Relaxed crystal structures

NaHo9Si6O26 (P3), relaxed in r2SCAN:
{"group": "P3", "cell": {"a": 9.286, "c": 6.73}, "sites": [["Na", "1a", 0, 0, 0.0018], ["Ho", "1a", 0, 0, 0.4945], ["Ho", "1b", "1/3", "2/3", 0.4988], ["Ho", "1b", "1/3", "2/3", 0.996], ["Ho", "3d", 0.4274, 0.3282, 0.2452], ["Ho", "3d", 0.4329, 0.0985, 0.7474], ["Si", "3d", 0.0388, 0.7353, 0.7465], ["Si", "3d", 0.0641, 0.3602, 0.2498], ["O", "1c", "2/3", "1/3", 0.2458], ["O", "1c", "2/3", "1/3", 0.7392], ["O", "3d", 0.0102, 0.4275, 0.0555], ["O", "3d", 0.0147, 0.4359, 0.4405], ["O", "3d", 0.0647, 0.2085, 0.7322], ["O", "3d", 0.1625, 0.6585, 0.7485], ["O", "3d", 0.188, 0.0253, 0.2592], ["O", "3d", 0.1946, 0.7321, 0.2459], ["O", "3d", 0.3316, 0.2457, 0.5557], ["O", "3d", 0.3407, 0.2518, 0.9324]]}

BaSm4Si3O12Se (P63), relaxed in r2SCAN:
{"group": "P6_3", "cell": {"a": 9.866, "c": 6.971}, "sites": [["Ba", "2b", "1/3", "2/3", -0.0006], ["Sm", "2b", "1/3", "2/3", 0.4963], ["Sm", "6c", 0.005, 0.7521, 0.7424], ["Si", "6c", 0.028, 0.4017, 0.7484], ["O", "6c", 0.0883, 0.3498, 0.5588], ["O", "6c", 0.1045, 0.3598, 0.9311], ["O", "6c", 0.1133, 0.5928, 0.7241], ["O", "6c", 0.1598, 0.6823, 0.2742], ["Se", "2a", 0, 0, 0.4905]]}

BaSm4Si3O12Se (P-6), relaxed in r2SCAN:
{"group": "P-6", "cell": {"a": 9.866, "c": 6.962}, "sites": [["Ba", "2h", "1/3", "2/3", 0.2473], ["Sm", "2i", "2/3", "1/3", 0.2512], ["Se", "2g", 0, 0, 0.2438], ["Sm", "3k", 0.0025, 0.7535, 0.5], ["Sm", "3j", 1.0027, 0.2564, 0], ["Si", "3k", 0.0185, 0.4011, 0.5], ["Si", "3j", 0.9583, 0.5986, 0], ["O", "3k", 0.0977, 0.5908, 0.5], ["O", "3k", 0.8282, 0.3209, 0.5], ["O", "3j", 0.8763, 0.4061, 0], ["O", "3j", 0.1457, 0.7013, 0], ["O", "6l", 0.0864, 0.3518, 0.316], ["O", "6l", 0.8826, 0.6315, 0.1916]]}

Dy5Si2BO13 (Pm), relaxed in r2SCAN:
{"group": "Pm", "cell": {"a": 9.179, "b": 6.721, "c": 9.184, "beta": 119.64}, "sites": [["Dy", "1a", 0, 0, 0], ["Dy", "1a", 0.2312, 0, 0.7538], ["Dy", "1a", 0.4829, 0, 0.2257], ["Dy", "1b", 0.2269, 0.5, 0.2165], ["Dy", "1b", 0.4851, 0.5, 0.0086], ["Dy", "1b", 0.9903, 0.5, 0.7543], ["Dy", "2c", 0.5826, 0.2597, 0.6555], ["Dy", "2c", 0.8929, 0.2593, 0.31], ["Si", "1a", 0.2691, 0, 0.3922], ["Si", "1a", 0.6039, 0, 0.9562], ["Si", "1a", 0.8372, 0, 0.6144], ["Si", "1b", 0.2087, 0.5, 0.5903], ["B", "1b", 0.653, 0.5, 0.3682], ["B", "1b", 0.8663, 0.5, 0.0185], ["O", "1a", 0.0675, 0, 0.3059], ["O", "1a", 0.2364, 0, 0.9948], ["O", "1a", 0.3713, 0, 0.5957], ["O", "1a", 0.6339, 0, 0.5151], ["O", "1a", 0.7068, 0, 0.8553], ["O", "1a", 0.7241, 0, 0.156], ["O", "1a", 0.9179, 0, 0.4952], ["O", "1b", 0.1049, 0.5, 0.3869], ["O", "1b", 0.2345, 0.5, 0.9852], ["O", "1b", 0.408, 0.5, 0.658], ["O", "1b", 0.5919, 0.5, 0.4879], ["O", "1b", 0.7575, 0.5, 0.835], ["O", "1b", 0.7692, 0.5, 0.1083], ["O", "1b", 0.8394, 0.5, 0.4559], ["O", "2c", 0.1458, 0.3077, 0.6501], ["O", "2c", 0.3337, 0.1937, 0.3335], ["O", "2c", 0.482, 0.1922, 0.8997], ["O", "2c", 0.5974, 0.3184, 0.2556], ["O", "2c", 0.8922, 0.1897, 0.7393], ["O", "2c", 0.9767, 0.3187, 0.0777]]}

Dy5Si2BO13 (P21/m), relaxed in r2SCAN:
{"group": "P2_1/m", "cell": {"a": 9.156, "b": 6.721, "c": 9.161, "beta": 119.1}, "sites": [["Dy", "2e", 0.9869, 0.25, 0.2275], ["Dy", "2e", 0.2426, 0.25, -0.0061], ["Dy", "2e", 0.7594, 0.25, 0.7756], ["Dy", "4f", 0.3467, -0.0003, 0.693], ["Si", "2e", 0.9687, 0.25, 0.606], ["Si", "2e", 0.4076, 0.25, 0.3794], ["B", "2e", 0.6276, 0.25, 0.0314], ["O", "2e", 0.871, 0.25, 0.4034], ["O", "2e", 0.171, 0.25, 0.688], ["O", "4f", 0.9115, 0.0569, 0.6712], ["O", "2e", 0.52, 0.25, 0.8514], ["O", "2e", 0.5297, 0.25, 0.1218], ["O", "4f", 0.7379, 0.0697, 0.0899], ["O", "2e", 0.6108, 0.25, 0.4727], ["O", "2e", 0.3357, 0.25, 0.5079], ["O", "4f", 0.3513, 0.0593, 0.2535], ["O", "2e", 1.0042, 0.25, 0.9998]]}
